Relaxed structures: amorphous Ho0.6Si0.4O1.7 on 4H-SiC

The learned potential PET-MAD made the insulator by melting and quenching. DFT then relaxed each cell, the stacks only partly.

A periodic stack with two interfaces, and hydrogen caps where the channel is cut (C120H24Ho22O75Si135), relaxed in r2SCAN:
376
Lattice="9.2284 5.328 0 -9.2284 5.328 0 0 0 44.8444" pbc="T T T"
Si -4.592 2.709 0.013
Si -6.158 5.308 0.023
Si 3.093 5.33 0.049
Si 1.615 2.7 0.079
C 0.002 7.082 0.527
C 0.048 1.74 0.574
C -1.529 4.407 0.617
C 4.626 4.414 0.561
C 1.539 4.473 0.646
C -3.061 7.067 0.623
C 3.101 7.098 0.619
C 6.164 7.096 0.607
C -1.554 9.734 0.585
C 1.54 9.705 0.615
C -4.619 4.446 0.671
C -6.131 7.084 0.666
Si -3.074 1.775 2.5
Si 0.009 1.766 2.498
Si -4.613 4.444 2.526
Si -1.538 4.434 2.505
Si 4.62 4.435 2.493
Si 1.535 4.45 2.528
Si -6.144 7.097 2.53
Si -3.074 7.097 2.505
Si -0.001 7.101 2.479
Si 3.079 7.106 2.517
Si -1.545 9.76 2.491
Si 1.537 9.751 2.51
C -1.538 0.888 3.142
C 1.538 0.888 3.142
C -6.152 3.552 3.142
C -3.076 3.552 3.142
C 0 3.552 3.142
C 3.076 3.552 3.142
C 6.152 3.552 3.142
C -4.614 6.216 3.142
C -1.538 6.216 3.142
C 1.538 6.216 3.142
C 4.614 6.216 3.142
C 0 8.88 3.142
Si -1.538 0.888 5.036
Si 1.538 0.888 5.036
Si -6.152 3.552 5.036
Si -3.076 3.552 5.036
Si 0 3.552 5.036
Si 3.076 3.552 5.036
Si 6.152 3.552 5.036
Si -4.614 6.216 5.036
Si -1.538 6.216 5.036
Si 1.538 6.216 5.036
Si 4.614 6.216 5.036
Si 0 8.88 5.036
C -3.076 1.776 5.666
C 0 1.776 5.666
C 3.076 1.776 5.666
C -7.69 4.44 5.666
C -4.614 4.44 5.666
C -1.538 4.44 5.666
C 1.538 4.44 5.666
C 4.614 4.44 5.666
C 7.69 4.44 5.666
C -3.076 7.104 5.666
C 0 7.104 5.666
C 3.076 7.104 5.666
Si -3.076 1.776 7.554
Si 0 1.776 7.554
Si 3.076 1.776 7.554
Si -7.69 4.44 7.554
Si -4.614 4.44 7.554
Si -1.538 4.44 7.554
Si 1.538 4.44 7.554
Si 4.614 4.44 7.554
Si 7.69 4.44 7.554
Si -3.076 7.104 7.554
Si 0 7.104 7.554
Si 3.076 7.104 7.554
C 0 0 8.178
C -4.614 2.664 8.178
C -1.538 2.664 8.178
C 1.538 2.664 8.178
C 4.614 2.664 8.178
C -6.152 5.328 8.178
C -3.076 5.328 8.178
C 0 5.328 8.178
C 3.076 5.328 8.178
C 6.152 5.328 8.178
C -1.538 7.992 8.178
C 1.538 7.992 8.178
Si 0 0 10.071
Si -4.614 2.664 10.071
Si -1.538 2.664 10.071
Si 1.538 2.664 10.071
Si 4.614 2.664 10.071
Si -6.152 5.328 10.071
Si -3.076 5.328 10.071
Si 0 5.328 10.071
Si 3.076 5.328 10.071
Si 6.152 5.328 10.071
Si -1.538 7.992 10.071
Si 1.538 7.992 10.071
C -3.076 1.776 10.702
C 0 1.776 10.702
C 3.076 1.776 10.702
C -7.69 4.44 10.702
C -4.614 4.44 10.702
C -1.538 4.44 10.702
C 1.538 4.44 10.702
C 4.614 4.44 10.702
C 7.69 4.44 10.702
C -3.076 7.104 10.702
C 0 7.104 10.702
C 3.076 7.104 10.702
H -3.076 1.776 11.772
H 0 1.776 11.772
H 3.076 1.776 11.772
H -7.69 4.44 11.772
H -4.614 4.44 11.772
H -1.538 4.44 11.772
H 1.538 4.44 11.772
H 4.614 4.44 11.772
H 7.69 4.44 11.772
H -3.076 7.104 11.772
H 0 7.104 11.772
H 3.076 7.104 11.772
H -3.076 1.776 15.632
H 0 1.776 15.632
H 3.076 1.776 15.632
H -7.69 4.44 15.632
H -4.614 4.44 15.632
H -1.538 4.44 15.632
H 1.538 4.44 15.632
H 4.614 4.44 15.632
H 7.69 4.44 15.632
H -3.076 7.104 15.632
H 0 7.104 15.632
H 3.076 7.104 15.632
C -3.076 1.776 16.702
C 0 1.776 16.702
C 3.076 1.776 16.702
C -7.69 4.44 16.702
C -4.614 4.44 16.702
C -1.538 4.44 16.702
C 1.538 4.44 16.702
C 4.614 4.44 16.702
C 7.69 4.44 16.702
C -3.076 7.104 16.702
C 0 7.104 16.702
C 3.076 7.104 16.702
Si 0 0 17.333
Si -4.614 2.664 17.333
Si -1.538 2.664 17.333
Si 1.538 2.664 17.333
Si 4.614 2.664 17.333
Si -6.152 5.328 17.333
Si -3.076 5.328 17.333
Si 0 5.328 17.333
Si 3.076 5.328 17.333
Si 6.152 5.328 17.333
Si -1.538 7.992 17.333
Si 1.538 7.992 17.333
C 0 0 19.227
C -4.614 2.664 19.227
C -1.538 2.664 19.227
C 1.538 2.664 19.227
C 4.614 2.664 19.227
C -6.152 5.328 19.227
C -3.076 5.328 19.227
C 0 5.328 19.227
C 3.076 5.328 19.227
C 6.152 5.328 19.227
C -1.538 7.992 19.227
C 1.538 7.992 19.227
Si -3.076 1.776 19.85
Si 0 1.776 19.85
Si 3.076 1.776 19.85
Si -7.69 4.44 19.85
Si -4.614 4.44 19.85
Si -1.538 4.44 19.85
Si 1.538 4.44 19.85
Si 4.614 4.44 19.85
Si 7.69 4.44 19.85
Si -3.076 7.104 19.85
Si 0 7.104 19.85
Si 3.076 7.104 19.85
C -3.076 1.776 21.738
C 0 1.776 21.738
C 3.076 1.776 21.738
C -7.69 4.44 21.738
C -4.614 4.44 21.738
C -1.538 4.44 21.738
C 1.538 4.44 21.738
C 4.614 4.44 21.738
C 7.69 4.44 21.738
C -3.076 7.104 21.738
C 0 7.104 21.738
C 3.076 7.104 21.738
Si -1.538 0.888 22.369
Si 1.538 0.888 22.369
Si -6.152 3.552 22.369
Si -3.076 3.552 22.369
Si 0 3.552 22.369
Si 3.076 3.552 22.369
Si 6.152 3.552 22.369
Si -4.614 6.216 22.369
Si -1.538 6.216 22.369
Si 1.538 6.216 22.369
Si 4.614 6.216 22.369
Si 0 8.88 22.369
C -1.538 0.888 24.262
C 1.538 0.888 24.262
C -6.152 3.552 24.262
C -3.076 3.552 24.262
C 0 3.552 24.262
C 3.076 3.552 24.262
C 6.152 3.552 24.262
C -4.614 6.216 24.262
C -1.538 6.216 24.262
C 1.538 6.216 24.262
C 4.614 6.216 24.262
C 0 8.88 24.262
Si -4.612 4.443 24.85
Si -3.074 1.778 24.89
Si -0.003 1.768 24.918
Si 3.069 1.782 24.884
Si -7.696 4.444 24.899
Si -1.536 4.443 24.891
Si 1.541 4.442 24.907
Si 4.614 4.449 24.901
Si 7.68 4.442 24.93
Si -3.069 7.101 24.892
Si -0.009 7.116 24.915
Si 3.071 7.094 24.897
C -4.62 4.456 26.715
C -3.081 1.813 26.778
C -0.022 1.759 26.831
C 3.059 1.8 26.757
C -7.695 4.453 26.804
C -1.535 4.467 26.783
C 1.53 4.455 26.79
C 4.614 4.47 26.779
C -3.079 7.094 26.799
C 3.065 7.093 26.804
C -0.03 7.152 26.825
C 7.649 4.457 26.867
Si -4.63 2.684 27.296
Si -6.152 5.365 27.326
Si -1.541 2.705 27.424
Si 1.512 2.678 27.441
Si 4.609 2.688 27.359
Si -3.085 5.317 27.358
Si 0.014 5.365 27.419
Si 1.54 8.001 27.434
Si 3.071 5.303 27.467
Si 6.099 5.394 27.493
Si -1.6 8.01 27.484
Si -0.007 10.629 27.481
O 1.537 2.681 29.044
O 4.68 2.706 28.953
O -4.686 2.892 28.987
O -5.928 5.292 28.974
O -0.008 5.438 29.024
O -1.541 2.796 29.063
O -3.242 5.121 29.078
O 3.157 5.245 29.115
O 6.028 5.665 29.122
O 1.561 8.021 29.063
O -1.722 8.038 29.209
O -0.049 10.448 29.154
Si -4.694 4.449 29.596
Ho -1.475 1.027 30.339
Ho 3.17 3.097 30.302
Ho -1.173 4.675 30.504
Ho 0.27 8.653 30.498
Ho 4.107 6.567 30.561
Si -2.511 7.998 30.755
O -4.834 4.268 31.156
O -3.914 7.408 31.294
O 7.168 4.149 31.351
O -1.357 7.007 31.42
O 2.342 1.441 31.606
O -1.009 2.793 31.674
O 3.875 4.697 31.801
O 2.291 7.094 31.803
O 6.018 6.954 31.872
O 0.276 5.283 32.196
O -0.006 0.187 32.418
Ho -4.893 5.912 32.576
Si -2.309 2.817 32.662
Si 1.343 1.031 32.804
O -2.647 4.444 32.784
Si 1.42 6.228 32.81
Si 3.809 4.309 33.36
Ho 7.055 5.139 33.489
Ho -1.332 6.17 33.599
O 3.669 2.75 33.658
O 1.033 2.354 33.813
O 2.193 4.947 33.761
O -6.854 5.468 33.753
O 0.678 7.19 33.929
O -2.135 2.14 34.12
O 4.948 5.047 34.23
O -2.479 8.064 34.237
Si 1.06 3.813 34.556
O -4.204 6.012 34.742
O -0.373 4.468 34.799
Ho -6.319 6.92 35.389
Si -3.278 7.213 35.422
Ho 1.104 8.756 35.568
O 7.703 5.104 35.71
O 1.931 3.549 35.892
Ho -2.231 3.553 35.956
O 3.031 8.3 36.005
O -8.184 5.628 36.07
O -2.042 6.405 36.148
O -4.367 8.066 36.291
Ho 5.448 5.017 36.509
O 5.482 7.314 36.466
Si -0.45 0.595 36.66
O -0.922 2.138 36.859
Si 3.961 7.497 37.045
O 3.487 5.934 37.277
O 0.403 8.325 37.576
Ho 1.962 4.301 37.995
O -2.941 4.543 37.974
O 8.785 5.4 38.228
O -0.087 4.709 38.294
O 1.483 2.234 38.403
O -5.134 3.075 38.404
O 5.989 4.389 38.435
Ho -1.464 6.351 38.438
Si 0.272 9.337 38.88
Ho -0.671 2.452 39.135
Si -3.853 3.813 39.116
Ho -6.17 6.43 39.232
O -3.561 7.103 39.266
Si 5.307 3.368 39.431
O 3.643 3.454 39.437
O -7.593 4.535 39.658
O -2.851 2.794 39.87
O -0.742 8.583 39.897
O -4.572 4.79 40.25
O -1.256 5.802 40.774
O -1.146 0.989 40.866
O 0.156 3.532 40.969
O 5.631 3.615 41.027
O 2.55 1.506 41.145
O 1.457 5.73 41.185
O 3.544 7.229 41.184
Si -0.03 5.047 41.527
Ho -6.18 4.065 41.597
Ho -1.529 9.643 41.708
Ho 3.331 3.445 41.83
Ho -3.069 6.662 41.767
Ho -3.11 1.98 41.916
Ho 0.49 1.64 42.163
Si 2.471 6.569 42.161
O -0.076 5.22 43.149
O 6.215 5.423 43.117
O 1.754 7.768 43.074
O -1.688 7.91 43.109
O -1.431 2.551 43.194
O -4.591 2.834 43.241
O -3.104 5.221 43.224
O 3.083 5.412 43.177
O -4.583 7.82 43.199
O -0.009 10.428 43.188
O 1.78 2.922 43.316
O -6.28 5.28 43.267
Si -1.509 2.637 44.828
Si -3.085 5.28 44.836
Si -0.025 5.285 44.798
Si 6.164 5.333 44.768
Si -4.595 7.923 44.836
Si -1.569 7.95 44.761
Si 1.572 7.941 44.806
Si 0.008 10.568 44.836

A periodic stack with two interfaces, and hydrogen caps where the channel is cut (C120H24Ho22O75Si135), relaxed in r2SCAN:
376
Lattice="9.2284 5.328 0 -9.2284 5.328 0 0 0 44.8796" pbc="T T T"
Si 1.501 2.68 0.036
Si -3.101 5.385 -0.002
Si 4.56 2.692 0.128
Si 3.114 5.382 0.067
Si -1.61 8.015 0.081
C -4.634 4.453 0.518
C -0.054 1.789 0.57
C 3.033 1.762 0.615
C -7.714 4.464 0.598
C -1.578 4.461 0.586
C 1.537 4.46 0.628
C 7.681 4.451 0.618
C -0.043 7.107 0.564
C 6.113 7.106 0.617
C 4.618 4.455 0.674
C -3.117 7.118 0.693
C 3.037 7.147 0.657
Si -0.014 1.774 2.488
Si -7.692 4.447 2.492
Si -4.619 4.44 2.476
Si -1.548 4.441 2.498
Si 1.539 4.444 2.514
Si 4.619 4.446 2.536
Si 7.693 4.445 2.511
Si -6.164 7.094 2.515
Si -0.004 7.103 2.497
Si 3.071 7.115 2.52
Si 6.144 7.103 2.498
Si -3.08 7.103 2.556
C -1.538 0.888 3.142
C 1.538 0.888 3.142
C -6.152 3.552 3.142
C -3.076 3.552 3.142
C 0 3.552 3.142
C 3.076 3.552 3.142
C 6.152 3.552 3.142
C -4.614 6.216 3.142
C -1.538 6.216 3.142
C 1.538 6.216 3.142
C 4.614 6.216 3.142
C 0 8.88 3.142
Si -1.538 0.888 5.036
Si 1.538 0.888 5.036
Si -6.152 3.552 5.036
Si -3.076 3.552 5.036
Si 0 3.552 5.036
Si 3.076 3.552 5.036
Si 6.152 3.552 5.036
Si -4.614 6.216 5.036
Si -1.538 6.216 5.036
Si 1.538 6.216 5.036
Si 4.614 6.216 5.036
Si 0 8.88 5.036
C -3.076 1.776 5.666
C 0 1.776 5.666
C 3.076 1.776 5.666
C -7.69 4.44 5.666
C -4.614 4.44 5.666
C -1.538 4.44 5.666
C 1.538 4.44 5.666
C 4.614 4.44 5.666
C 7.69 4.44 5.666
C -3.076 7.104 5.666
C 0 7.104 5.666
C 3.076 7.104 5.666
Si -3.076 1.776 7.554
Si 0 1.776 7.554
Si 3.076 1.776 7.554
Si -7.69 4.44 7.554
Si -4.614 4.44 7.554
Si -1.538 4.44 7.554
Si 1.538 4.44 7.554
Si 4.614 4.44 7.554
Si 7.69 4.44 7.554
Si -3.076 7.104 7.554
Si 0 7.104 7.554
Si 3.076 7.104 7.554
C 0 0 8.178
C -4.614 2.664 8.178
C -1.538 2.664 8.178
C 1.538 2.664 8.178
C 4.614 2.664 8.178
C -6.152 5.328 8.178
C -3.076 5.328 8.178
C 0 5.328 8.178
C 3.076 5.328 8.178
C 6.152 5.328 8.178
C -1.538 7.992 8.178
C 1.538 7.992 8.178
Si 0 0 10.071
Si -4.614 2.664 10.071
Si -1.538 2.664 10.071
Si 1.538 2.664 10.071
Si 4.614 2.664 10.071
Si -6.152 5.328 10.071
Si -3.076 5.328 10.071
Si 0 5.328 10.071
Si 3.076 5.328 10.071
Si 6.152 5.328 10.071
Si -1.538 7.992 10.071
Si 1.538 7.992 10.071
C -3.076 1.776 10.702
C 0 1.776 10.702
C 3.076 1.776 10.702
C -7.69 4.44 10.702
C -4.614 4.44 10.702
C -1.538 4.44 10.702
C 1.538 4.44 10.702
C 4.614 4.44 10.702
C 7.69 4.44 10.702
C -3.076 7.104 10.702
C 0 7.104 10.702
C 3.076 7.104 10.702
H -3.076 1.776 11.772
H 0 1.776 11.772
H 3.076 1.776 11.772
H -7.69 4.44 11.772
H -4.614 4.44 11.772
H -1.538 4.44 11.772
H 1.538 4.44 11.772
H 4.614 4.44 11.772
H 7.69 4.44 11.772
H -3.076 7.104 11.772
H 0 7.104 11.772
H 3.076 7.104 11.772
H -3.076 1.776 15.632
H 0 1.776 15.632
H 3.076 1.776 15.632
H -7.69 4.44 15.632
H -4.614 4.44 15.632
H -1.538 4.44 15.632
H 1.538 4.44 15.632
H 4.614 4.44 15.632
H 7.69 4.44 15.632
H -3.076 7.104 15.632
H 0 7.104 15.632
H 3.076 7.104 15.632
C -3.076 1.776 16.702
C 0 1.776 16.702
C 3.076 1.776 16.702
C -7.69 4.44 16.702
C -4.614 4.44 16.702
C -1.538 4.44 16.702
C 1.538 4.44 16.702
C 4.614 4.44 16.702
C 7.69 4.44 16.702
C -3.076 7.104 16.702
C 0 7.104 16.702
C 3.076 7.104 16.702
Si 0 0 17.333
Si -4.614 2.664 17.333
Si -1.538 2.664 17.333
Si 1.538 2.664 17.333
Si 4.614 2.664 17.333
Si -6.152 5.328 17.333
Si -3.076 5.328 17.333
Si 0 5.328 17.333
Si 3.076 5.328 17.333
Si 6.152 5.328 17.333
Si -1.538 7.992 17.333
Si 1.538 7.992 17.333
C 0 0 19.227
C -4.614 2.664 19.227
C -1.538 2.664 19.227
C 1.538 2.664 19.227
C 4.614 2.664 19.227
C -6.152 5.328 19.227
C -3.076 5.328 19.227
C 0 5.328 19.227
C 3.076 5.328 19.227
C 6.152 5.328 19.227
C -1.538 7.992 19.227
C 1.538 7.992 19.227
Si -3.076 1.776 19.85
Si 0 1.776 19.85
Si 3.076 1.776 19.85
Si -7.69 4.44 19.85
Si -4.614 4.44 19.85
Si -1.538 4.44 19.85
Si 1.538 4.44 19.85
Si 4.614 4.44 19.85
Si 7.69 4.44 19.85
Si -3.076 7.104 19.85
Si 0 7.104 19.85
Si 3.076 7.104 19.85
C -3.076 1.776 21.738
C 0 1.776 21.738
C 3.076 1.776 21.738
C -7.69 4.44 21.738
C -4.614 4.44 21.738
C -1.538 4.44 21.738
C 1.538 4.44 21.738
C 4.614 4.44 21.738
C 7.69 4.44 21.738
C -3.076 7.104 21.738
C 0 7.104 21.738
C 3.076 7.104 21.738
Si -1.538 0.888 22.369
Si 1.538 0.888 22.369
Si -6.152 3.552 22.369
Si -3.076 3.552 22.369
Si 0 3.552 22.369
Si 3.076 3.552 22.369
Si 6.152 3.552 22.369
Si -4.614 6.216 22.369
Si -1.538 6.216 22.369
Si 1.538 6.216 22.369
Si 4.614 6.216 22.369
Si 0 8.88 22.369
C -1.538 0.888 24.262
C 1.538 0.888 24.262
C -6.152 3.552 24.262
C -3.076 3.552 24.262
C 0 3.552 24.262
C 3.076 3.552 24.262
C 6.152 3.552 24.262
C -4.614 6.216 24.262
C -1.538 6.216 24.262
C 1.538 6.216 24.262
C 4.614 6.216 24.262
C 0 8.88 24.262
Si -3.077 1.778 24.903
Si 0.005 1.777 24.898
Si 3.074 1.78 24.909
Si -7.682 4.445 24.904
Si -4.614 4.437 24.902
Si -1.523 4.424 24.911
Si 1.541 4.438 24.917
Si 4.622 4.434 24.892
Si -3.072 7.094 24.87
Si 0.005 7.094 24.861
Si 3.081 7.099 24.917
Si -1.535 9.766 24.872
C -3.04 7.062 26.731
C 0.025 7.084 26.72
C 0.017 1.76 26.781
C 3.083 1.791 26.795
C -7.655 4.445 26.825
C -4.595 4.424 26.782
C -1.482 4.388 26.838
C 1.557 4.436 26.829
C 4.658 4.41 26.782
C 3.099 7.084 26.843
C 6.154 7.096 26.818
C -1.513 9.753 26.763
Si -1.521 7.958 27.309
Si -9.205 5.321 27.377
Si -3.034 5.284 27.396
Si 0.036 5.333 27.415
Si 6.178 5.305 27.355
Si -4.56 7.936 27.377
Si 1.55 7.984 27.368
Si -1.513 2.599 27.459
Si -4.608 2.675 27.465
Si 1.536 2.665 27.497
Si 3.121 5.277 27.47
Si -6.092 5.357 27.451
O -2.952 5.213 28.982
O -4.376 7.844 28.993
O -1.353 7.885 28.952
O 1.316 7.958 29.009
O -0.137 0.08 29.061
O -1.531 2.281 29.141
O -4.583 2.717 29.108
O 1.38 2.662 29.115
O 3.285 5.095 29.056
O 6.357 5.31 29.07
O -6.015 5.477 29.063
O 0.047 5.614 29.126
Si -0.006 7.233 29.593
Si 7.71 6.053 29.743
Ho 4.643 4.152 30.328
Ho -3.985 6.115 30.513
Ho -7.327 6.385 30.539
Si 4.314 8.129 30.687
O 3.126 7.052 30.96
Ho -0.117 4.201 31.245
O -0.14 7.368 31.188
O -5.142 4.293 31.305
O 7.761 5.796 31.305
O 3.673 2.214 31.414
O -2.804 8.21 31.515
O -3.674 2.238 31.607
O -2.013 5.691 31.649
O 1.054 2.527 32.035
Si -1.579 7.204 32.014
O 1.609 5.101 32.253
O -7.804 5.167 32.347
Si 2.836 6.186 32.325
O 4.104 5.027 32.413
O -1.418 3.099 32.646
Si -2.89 2.556 32.993
Ho -0.213 1.067 33.087
Ho 2.926 3.149 33.15
Ho 6.376 4.262 33.348
Ho -6.224 4.196 33.38
O 2.649 7.311 33.445
O -1.343 7.615 33.543
O 6.577 6.545 33.903
O -3.808 3.561 33.98
O 8.204 4.737 34.422
O 4.897 3.241 34.471
O -6.215 6.509 34.686
Ho 0.184 8.27 35.047
O 0.428 1.588 35.288
O 2.09 9.191 35.265
Si -3.49 3.555 35.63
Si 1.917 1.441 35.893
O -1.935 3.325 35.959
Ho 7.671 6.205 36.039
O -3.959 5.057 36.174
Ho -4.44 7.455 36.22
O 0.464 6.341 36.263
O 4.853 7.778 36.448
O 2.584 2.806 36.557
O -0.553 9.339 36.867
Ho -5.929 3.953 37.06
O 6.225 4.613 37.162
O -7.229 5.776 37.207
O -2.375 7.363 37.188
Ho -1.5 5.112 37.31
Si 1.289 6.582 37.63
Si -1.871 8.832 37.728
O 1.73 8.1 37.935
O 2.499 5.521 38.013
O -1.117 1.022 38.222
O -0.175 3.469 38.214
Ho 4.733 5.674 38.363
Ho 2.038 3.332 38.633
O 4.389 3.215 38.68
O 0.045 6.259 38.684
Ho 0.58 10.105 38.703
O -2.733 4.474 38.926
Si -0.61 2.222 39.179
O -5.464 4.271 39.293
O -1.312 8.998 39.255
O 5.168 7.409 39.517
Si -3.97 3.73 39.627
O 0.884 1.625 39.681
Si 4.582 3.348 40.317
Si 0.304 6.118 40.283
O 0.498 4.524 40.538
O 4.979 4.926 40.483
O -1.434 2.398 40.566
O 3.026 3.069 40.802
O 1.251 9.774 40.817
O 1.554 6.952 40.865
O -1.031 6.558 41.073
O -3.594 7.636 41.072
O -3.794 3.853 41.253
Ho -1.616 4.401 41.717
Ho 3.088 8.752 41.706
Ho 5.983 6.827 41.777
Ho -0.188 8.523 41.837
Ho 1.409 1.05 41.851
Ho 1.955 4.522 42.179
Si -3.283 7.313 42.632
O -6.278 5.28 43.088
O -0.01 10.597 43.146
O -1.799 2.761 43.189
O 0.019 5.131 43.219
O 6.23 5.34 43.238
O -3.044 5.741 43.162
O 4.491 7.861 43.193
O 1.458 8.099 43.222
O 1.525 2.687 43.268
O -1.899 8.023 43.254
O 3.293 5.474 43.356
O -4.578 7.926 43.364
Si -1.619 2.679 44.817
Si -6.194 5.325 44.768
Si -0.014 5.305 44.844
Si 6.143 5.334 44.84
Si 9.197 5.331 44.804
Si 4.574 7.962 44.825
Si 1.509 8.018 44.859
